Relaxed structures from a DFT study of Ni(Me-amd)2 adsorbed on Ni(111)

They can include metastable forms and reference structures, such as a clean host or a free molecule. Learned potentials proposed many of the starting structures, and made any amorphous part.

A slab (C8H18N4Ni101, net moment 62 μB), relaxed in rev-vdW-DF2 with the first 50 atoms held:
131
Lattice="12.3637 0 0 -6.1818 10.7072 0 0 0 25" pbc="T T F"
Ni 0 0 6
Ni 2.473 0 6
Ni 4.946 0 6
Ni 7.418 0 6
Ni 9.891 0 6
Ni -1.236 2.141 6
Ni 1.236 2.141 6
Ni 3.709 2.141 6
Ni 6.182 2.141 6
Ni 8.655 2.141 6
Ni -2.473 4.283 6
Ni 0 4.283 6
Ni 2.473 4.283 6
Ni 4.946 4.283 6
Ni 7.418 4.283 6
Ni -3.709 6.424 6
Ni -1.236 6.424 6
Ni 1.236 6.424 6
Ni 3.709 6.424 6
Ni 6.182 6.424 6
Ni -4.946 8.566 6
Ni -2.473 8.566 6
Ni 0 8.566 6
Ni 2.473 8.566 6
Ni 4.946 8.566 6
Ni 0 1.428 8.019
Ni 2.473 1.428 8.019
Ni 4.946 1.428 8.019
Ni 7.418 1.428 8.019
Ni 9.891 1.428 8.019
Ni -1.236 3.569 8.019
Ni 1.236 3.569 8.019
Ni 3.709 3.569 8.019
Ni 6.182 3.569 8.019
Ni 8.655 3.569 8.019
Ni -2.473 5.71 8.019
Ni 0 5.71 8.019
Ni 2.473 5.71 8.019
Ni 4.946 5.71 8.019
Ni 7.418 5.71 8.019
Ni -3.709 7.852 8.019
Ni -1.236 7.852 8.019
Ni 1.236 7.852 8.019
Ni 3.709 7.852 8.019
Ni 6.182 7.852 8.019
Ni -4.946 9.993 8.019
Ni -2.473 9.993 8.019
Ni 0 9.993 8.019
Ni 2.473 9.993 8.019
Ni 4.946 9.993 8.019
Ni 6.183 0.707 10.033
Ni 11.128 0.707 10.026
Ni -0.003 2.845 10.024
Ni 9.892 2.839 10.021
Ni 2.464 2.86 10.013
Ni 4.944 2.859 10.011
Ni 7.428 2.854 10.011
Ni -1.235 4.988 10.013
Ni 1.228 5.003 10.026
Ni 3.706 5.002 10.027
Ni 6.187 5.003 10.027
Ni 8.66 4.99 10.01
Ni -2.471 7.142 10.015
Ni 2.469 7.144 10.025
Ni 4.946 7.143 10.029
Ni 7.419 7.16 10.043
Ni 3.709 9.283 10.026
Ni 6.199 9.275 10.047
Ni 1.255 0.7 10.055
Ni 3.703 0.707 10.064
Ni 8.634 0.697 10.054
Ni -0.003 7.17 10.053
Ni -3.703 9.283 10.063
Ni -1.251 9.292 10.122
Ni 1.217 9.285 10.06
Ni 9.886 0 12.029
Ni 12.331 0.012 12.015
Ni 8.658 2.138 12.021
Ni 11.121 2.137 12.029
Ni 1.224 2.161 12.013
Ni 3.675 2.22 11.981
Ni 6.214 2.22 11.969
Ni 0 4.265 12.028
Ni 2.463 4.306 12.029
Ni 4.941 4.319 12.02
Ni 7.418 4.286 12.019
Ni 9.89 4.251 12.014
Ni -1.216 6.353 11.98
Ni 1.243 6.412 12.016
Ni 3.708 6.431 12.031
Ni 6.17 6.434 12.026
Ni 8.626 6.351 11.973
Ni 2.5 8.557 12.011
Ni 4.944 8.566 12.03
Ni 4.98 0.174 12.094
Ni -2.509 8.402 12.093
Ni 2.459 0.02 12.169
Ni 0.01 8.544 12.181
Ni -4.957 8.593 12.2
Ni 1.238 10.683 12.202
N 5.47 0.408 13.996
N -3.013 8.165 13.992
C -4.231 8.935 14.055
N -0.025 8.996 14.065
N -3.699 10.285 14.056
C 0.506 10.347 14.058
Ni -1.863 9.641 14.163
H 6.189 2.368 14.426
H 8.635 6.206 14.434
H 4.431 2.143 14.556
H -1.972 6.437 14.569
C 5.398 1.66 14.747
H 0.811 0.677 14.779
H 2.368 1.521 14.834
C -2.941 6.918 14.753
H 0.091 7.056 14.85
H 1.648 7.901 14.79
H 8.078 1.052 14.913
H 6.745 7.527 14.92
C 1.889 0.546 14.983
C 0.57 8.032 14.994
H 6.196 9.208 14.959
H 2.446 10.079 14.957
C 7.747 0.017 15.067
C 7.076 8.562 15.069
H 5.508 1.47 15.829
H -3.056 7.116 15.834
H 2.025 0.227 16.031
H 0.435 8.354 16.042
H -4.895 8.666 16.1
H 1.175 10.624 16.099

A slab (C8H18N4Ni101, net moment 62 μB), relaxed in rev-vdW-DF2 with the first 50 atoms held:
131
Lattice="12.3637 0 0 -6.1818 10.7072 0 0 0 25" pbc="T T F"
Ni 0 0 6
Ni 2.473 0 6
Ni 4.946 0 6
Ni 7.418 0 6
Ni 9.891 0 6
Ni -1.236 2.141 6
Ni 1.236 2.141 6
Ni 3.709 2.141 6
Ni 6.182 2.141 6
Ni 8.655 2.141 6
Ni -2.473 4.283 6
Ni 0 4.283 6
Ni 2.473 4.283 6
Ni 4.946 4.283 6
Ni 7.418 4.283 6
Ni -3.709 6.424 6
Ni -1.236 6.424 6
Ni 1.236 6.424 6
Ni 3.709 6.424 6
Ni 6.182 6.424 6
Ni -4.946 8.566 6
Ni -2.473 8.566 6
Ni 0 8.566 6
Ni 2.473 8.566 6
Ni 4.946 8.566 6
Ni 0 1.428 8.019
Ni 2.473 1.428 8.019
Ni 4.946 1.428 8.019
Ni 7.418 1.428 8.019
Ni 9.891 1.428 8.019
Ni -1.236 3.569 8.019
Ni 1.236 3.569 8.019
Ni 3.709 3.569 8.019
Ni 6.182 3.569 8.019
Ni 8.655 3.569 8.019
Ni -2.473 5.71 8.019
Ni 0 5.71 8.019
Ni 2.473 5.71 8.019
Ni 4.946 5.71 8.019
Ni 7.418 5.71 8.019
Ni -3.709 7.852 8.019
Ni -1.236 7.852 8.019
Ni 1.236 7.852 8.019
Ni 3.709 7.852 8.019
Ni 6.182 7.852 8.019
Ni -4.946 9.993 8.019
Ni -2.473 9.993 8.019
Ni 0 9.993 8.019
Ni 2.473 9.993 8.019
Ni 4.946 9.993 8.019
Ni 1.23 0.714 10.027
Ni 3.705 0.713 10.011
Ni 6.188 0.716 10.033
Ni 11.12 0.714 10.025
Ni -0.009 2.86 10.026
Ni 2.464 2.86 10.013
Ni -1.228 5 10.013
Ni 1.243 5.004 10.024
Ni 8.652 4.993 10.015
Ni -2.464 7.137 10.009
Ni 0.015 7.145 10.021
Ni 2.479 7.141 10.026
Ni 4.958 7.126 10.047
Ni 7.4 7.127 10.043
Ni -3.712 9.272 10.027
Ni -1.231 9.272 10.011
Ni 3.706 9.278 10.026
Ni 6.178 9.276 10.029
Ni 8.64 0.727 10.06
Ni 9.861 2.842 10.054
Ni 4.948 2.865 10.064
Ni 7.4 2.861 10.122
Ni 3.731 4.987 10.055
Ni 6.182 4.989 10.063
Ni 1.241 9.306 10.054
Ni -1.223 2.142 12.016
Ni 1.211 2.139 12.029
Ni 3.624 2.132 11.981
Ni -2.4 4.3 11.98
Ni 0.016 4.292 12.028
Ni 2.45 4.284 12.013
Ni -1.209 6.441 12.014
Ni 1.237 6.432 12.029
Ni 3.683 6.447 12.015
Ni -3.66 6.486 11.973
Ni -2.476 8.564 12.019
Ni 0.005 8.564 12.021
Ni 2.47 8.57 12.029
Ni 4.944 8.567 12.03
Ni 7.404 8.571 12.026
Ni -1.289 10.64 11.969
Ni -3.742 10.693 12.019
Ni 3.73 10.688 12.011
Ni 6.175 10.705 12.031
Ni 6.048 2.025 12.094
Ni 7.543 4.396 12.092
Ni 7.439 0.011 12.201
Ni 8.677 2.143 12.181
Ni 4.922 4.285 12.17
Ni 6.154 6.421 12.2
N 6.086 1.485 13.997
N 7.5 4.95 13.993
C 7.358 0.811 14.058
N 8.266 1.944 14.065
N 5.319 4.49 14.056
C 6.226 5.623 14.055
Ni 6.792 3.217 14.164
H -3.519 6.545 14.43
H -1.442 10.594 14.422
H 4.065 1.526 14.559
H 9.516 4.905 14.571
C 4.964 0.924 14.746
H 10.049 1.035 14.786
H 3.574 3.626 14.834
H 3.533 5.396 14.773
C 8.618 5.508 14.752
H 10.008 2.805 14.85
H 6.759 7.528 14.918
H 0.641 9.609 14.909
C 9.4 1.904 14.993
C 4.181 4.527 14.981
H 5.027 7.169 14.957
H 2.373 9.966 14.953
C 6.025 6.726 15.068
C 1.376 10.41 15.064
H 5.184 0.918 15.829
H 8.389 5.513 15.833
H 9.055 1.859 16.042
H 4.523 4.57 16.03
H 7.452 0.089 16.098
H 6.129 6.335 16.099

A slab (C8H18N4Ni101, net moment 62.8 μB), relaxed in rev-vdW-DF2 with the first 50 atoms held:
131
Lattice="12.3637 0 0 -6.1818 10.7072 0 0 0 25" pbc="T T F"
Ni 0 0 6
Ni 2.473 0 6
Ni 4.946 0 6
Ni 7.418 0 6
Ni 9.891 0 6
Ni -1.236 2.141 6
Ni 1.236 2.141 6
Ni 3.709 2.141 6
Ni 6.182 2.141 6
Ni 8.655 2.141 6
Ni -2.473 4.283 6
Ni 0 4.283 6
Ni 2.473 4.283 6
Ni 4.946 4.283 6
Ni 7.418 4.283 6
Ni -3.709 6.424 6
Ni -1.236 6.424 6
Ni 1.236 6.424 6
Ni 3.709 6.424 6
Ni 6.182 6.424 6
Ni -4.946 8.566 6
Ni -2.473 8.566 6
Ni 0 8.566 6
Ni 2.473 8.566 6
Ni 4.946 8.566 6
Ni 0 1.428 8.019
Ni 2.473 1.428 8.019
Ni 4.946 1.428 8.019
Ni 7.418 1.428 8.019
Ni 9.891 1.428 8.019
Ni -1.236 3.569 8.019
Ni 1.236 3.569 8.019
Ni 3.709 3.569 8.019
Ni 6.182 3.569 8.019
Ni 8.655 3.569 8.019
Ni -2.473 5.71 8.019
Ni 0 5.71 8.019
Ni 2.473 5.71 8.019
Ni 4.946 5.71 8.019
Ni 7.418 5.71 8.019
Ni -3.709 7.852 8.019
Ni -1.236 7.852 8.019
Ni 1.236 7.852 8.019
Ni 3.709 7.852 8.019
Ni 6.182 7.852 8.019
Ni -4.946 9.993 8.019
Ni -2.473 9.993 8.019
Ni 0 9.993 8.019
Ni 2.473 9.993 8.019
Ni 4.946 9.993 8.019
Ni 3.698 0.71 10.04
Ni 6.176 0.707 10.024
Ni 8.661 0.707 10.024
Ni 11.139 0.71 10.04
Ni 7.418 2.847 10.023
Ni 0 2.858 10.018
Ni 2.473 2.858 10.018
Ni 4.95 2.853 10.02
Ni 9.887 2.853 10.02
Ni -1.241 5.001 10.028
Ni 1.237 4.999 10.032
Ni 3.715 5.001 10.029
Ni 6.182 4.993 10.018
Ni 8.654 4.993 10.018
Ni -0.001 7.14 10.027
Ni 2.474 7.14 10.028
Ni 7.418 7.139 9.996
Ni 1.237 9.28 10.027
Ni 1.236 0.702 10.084
Ni -2.475 7.164 10.063
Ni 4.947 7.165 10.062
Ni -3.701 9.294 10.053
Ni -1.267 9.262 10.079
Ni 3.741 9.262 10.08
Ni 6.173 9.294 10.052
Ni 7.415 8.516 11.922
Ni 4.98 0.015 12.006
Ni 7.415 0.003 12.022
Ni 9.85 0.017 12.006
Ni 6.185 2.145 12.027
Ni 8.645 2.145 12.026
Ni -1.255 2.185 11.998
Ni 1.235 2.2 12
Ni 3.724 2.184 11.998
Ni -0.004 4.3 12.032
Ni 2.473 4.301 12.033
Ni 4.944 4.282 12.027
Ni 7.414 4.264 12.024
Ni 9.886 4.281 12.026
Ni -1.223 6.416 12.019
Ni 1.233 6.425 12.039
Ni 3.69 6.417 12.021
Ni 6.18 6.376 11.981
Ni 8.648 6.375 11.98
Ni 0.015 8.554 12.023
Ni 2.452 8.554 12.023
Ni -0.037 0.066 12.147
Ni 2.508 0.066 12.149
Ni -2.478 8.557 12.338
Ni 4.943 8.561 12.338
N -3.347 8.311 14.14
N 5.805 8.32 14.142
N -3.406 10.544 14.074
N 5.877 10.553 14.074
Ni -4.949 9.408 14.173
C -2.521 9.428 14.206
C 4.987 9.443 14.209
H 6.185 6.321 14.64
H 8.622 6.313 14.633
H 4.024 1.441 14.694
H 10.822 1.461 14.688
H 0.199 1.779 14.707
H 2.286 1.772 14.712
H -2.039 6.778 14.833
H 4.485 6.798 14.835
H -0.679 10.366 14.804
H 3.152 10.396 14.805
C -0.558 1.016 14.922
C 3.037 1.003 14.925
H -0.668 8.597 14.905
H 3.125 8.626 14.9
C -3.077 7.127 14.956
C 5.525 7.14 14.96
C -1.288 9.489 15.06
C 3.753 9.512 15.06
H 2.998 0.733 15.996
H 11.841 0.75 15.994
H -3.266 7.355 16.021
H 5.713 7.369 16.025
H -1.568 9.548 16.13
H 4.032 9.566 16.13

A slab (C8H18N4Ni101, net moment 62.4 μB), relaxed in rev-vdW-DF2 with the first 50 atoms held:
131
Lattice="12.3637 0 0 -6.1818 10.7072 0 0 0 25" pbc="T T F"
Ni 0 0 6
Ni 2.473 0 6
Ni 4.946 0 6
Ni 7.418 0 6
Ni 9.891 0 6
Ni -1.236 2.141 6
Ni 1.236 2.141 6
Ni 3.709 2.141 6
Ni 6.182 2.141 6
Ni 8.655 2.141 6
Ni -2.473 4.283 6
Ni 0 4.283 6
Ni 2.473 4.283 6
Ni 4.946 4.283 6
Ni 7.418 4.283 6
Ni -3.709 6.424 6
Ni -1.236 6.424 6
Ni 1.236 6.424 6
Ni 3.709 6.424 6
Ni 6.182 6.424 6
Ni -4.946 8.566 6
Ni -2.473 8.566 6
Ni 0 8.566 6
Ni 2.473 8.566 6
Ni 4.946 8.566 6
Ni 0 1.428 8.019
Ni 2.473 1.428 8.019
Ni 4.946 1.428 8.019
Ni 7.418 1.428 8.019
Ni 9.891 1.428 8.019
Ni -1.236 3.569 8.019
Ni 1.236 3.569 8.019
Ni 3.709 3.569 8.019
Ni 6.182 3.569 8.019
Ni 8.655 3.569 8.019
Ni -2.473 5.71 8.019
Ni 0 5.71 8.019
Ni 2.473 5.71 8.019
Ni 4.946 5.71 8.019
Ni 7.418 5.71 8.019
Ni -3.709 7.852 8.019
Ni -1.236 7.852 8.019
Ni 1.236 7.852 8.019
Ni 3.709 7.852 8.019
Ni 6.182 7.852 8.019
Ni -4.946 9.993 8.019
Ni -2.473 9.993 8.019
Ni 0 9.993 8.019
Ni 2.473 9.993 8.019
Ni 4.946 9.993 8.019
Ni 1.234 0.721 10.019
Ni 8.642 0.716 10.047
Ni 11.117 0.721 10.027
Ni 2.477 2.844 10.029
Ni 4.946 2.844 10.028
Ni 7.412 2.847 10.028
Ni -0.003 2.866 10.03
Ni 9.895 2.869 10.03
Ni 1.24 4.99 10.021
Ni 3.708 4.993 10.025
Ni 6.182 4.991 10.032
Ni 8.657 4.993 10.031
Ni -0.003 7.126 10
Ni 4.948 7.138 10.021
Ni 7.42 7.139 10.024
Ni -3.711 9.281 10.021
Ni -1.25 9.278 10.014
Ni 1.261 9.298 10.029
Ni 6.175 9.289 10.016
Ni 3.731 0.696 10.059
Ni 6.175 0.684 10.107
Ni -1.235 5.037 10.089
Ni -2.467 7.138 10.051
Ni 2.477 7.164 10.056
Ni 3.688 9.271 10.072
Ni 0.051 8.542 11.861
Ni -0.005 0.014 12.018
Ni 2.42 0.022 11.998
Ni 9.927 0.025 12.015
Ni 3.706 2.137 12.026
Ni -1.234 2.165 12.031
Ni 1.225 2.156 12.032
Ni 6.165 2.152 12.024
Ni 8.669 2.186 12.011
Ni -2.468 4.312 12.047
Ni -0.001 4.296 12.04
Ni 2.479 4.266 12.028
Ni 4.945 4.272 12.034
Ni 7.411 4.28 12.036
Ni 1.256 6.379 11.973
Ni 3.74 6.397 12.005
Ni 6.182 6.413 12.031
Ni 8.627 6.404 12.011
Ni 4.979 8.552 12.008
Ni 7.383 8.568 12.005
Ni -2.567 8.56 12.086
Ni 7.448 0.038 12.17
Ni -1.292 10.629 12.215
Ni -1.218 6.535 12.256
Ni 2.531 8.547 12.29
N -1.087 7.593 13.997
C -2.165 8.582 13.995
N -1.477 9.863 14.039
N 1.523 10.47 14.096
N 1.998 8.282 14.17
Ni 0.222 9.036 14.162
C 2.591 9.533 14.205
H 10.441 0.095 14.719
H 8.649 1.563 14.726
H 2.022 6.25 14.678
H -3.789 7.372 14.721
H -4.122 9.111 14.732
H 3.172 0.419 14.803
H 6.88 1.571 14.754
H 3.615 7.027 14.76
H 4.6 9.065 14.814
H 4.818 1.062 14.918
C -3.342 8.358 14.914
C 4.221 0.149 15.013
C 7.76 0.95 14.956
H -0.213 5.95 14.971
H -1.987 5.955 15.038
C 2.54 7.176 14.958
C 3.833 9.828 14.994
C -1.092 6.596 15.088
H 7.778 0.668 16.025
H 2.389 7.373 16.036
H -3.043 8.409 15.978
H -1.885 10.472 16.046
H -1.054 7.087 16.078
H 3.589 9.841 16.075
